Relaxed structures from a DFT study of these cases:
- solid C4H11ClSi (SMILES C[Si](C)(C)CCl); molecular crystal, 4 formula units per primitive cell
- gaseous C4H11ClSi (SMILES C[Si](C)(C)CCl); 4 formula units per primitive cell

They can include metastable forms, forms that only their symmetry keeps from distorting, and reference structures, such as a clean host or a free molecule. Many lattices were held, and may come from another functional.

The crystal (C4H11ClSi), relaxed in rev-vdW-DF2 with the lattice free:
{"group": "Pna2_1", "cell": {"a": 13.674, "b": 6.285, "c": 8.301}, "sites": [["C", "4a", 0.0555, 0.2936, 0.8698], ["C", "4a", 0.1021, 0.2226, 0.2185], ["C", "4a", 0.1486, 0.8673, 0.9687], ["C", "4a", 0.2275, 0.7746, 0.4753], ["Cl", "4a", 0.0939, 0.2791, 0.6606], ["H", "4a", 0.0167, 0.7835, 0.3761], ["H", "4a", 0.0265, 0.1656, 0.2352], ["H", "4a", 0.046, 0.4635, 0.8972], ["H", "4a", 0.0768, 0.7962, 0.9955], ["H", "4a", 0.1029, 0.3957, 0.2407], ["H", "4a", 0.1482, 0.1464, 0.3108], ["H", "4a", 0.1672, 0.8339, 0.8419], ["H", "4a", 0.1735, 0.6887, 0.5497], ["H", "4a", 0.2039, 0.7889, 0.0451], ["H", "4a", 0.2057, 0.7571, 0.3481], ["H", "4a", 0.2239, 0.9445, 0.5074], ["Si", "4a", 0.1473, 0.161, 0.0096]]}

A free molecule (4 C, 1 Cl, 11 H and 1 Si atoms), relaxed in rev-vdW-DF2:
17
pbc="F F F"
H 1.901 -0.799 -1.501
H 1.698 -1.877 -0.103
H 0.571 -1.977 -1.477
H -1.591 1.694 -0.863
H -1.501 0.308 -1.975
H -0.217 1.539 -1.986
H 1.611 0.584 1.819
H 0.407 1.872 1.573
H 1.788 1.718 0.46
H -0.691 -1.53 1.831
H -1.818 -1.63 0.457
Cl -2.32 0.192 1.889
C 1.153 -1.282 -0.852
C -0.903 0.975 -1.334
C 1.056 1.15 1.054
C -1.191 -0.944 1.046
Si 0.047 0.007 -0.039
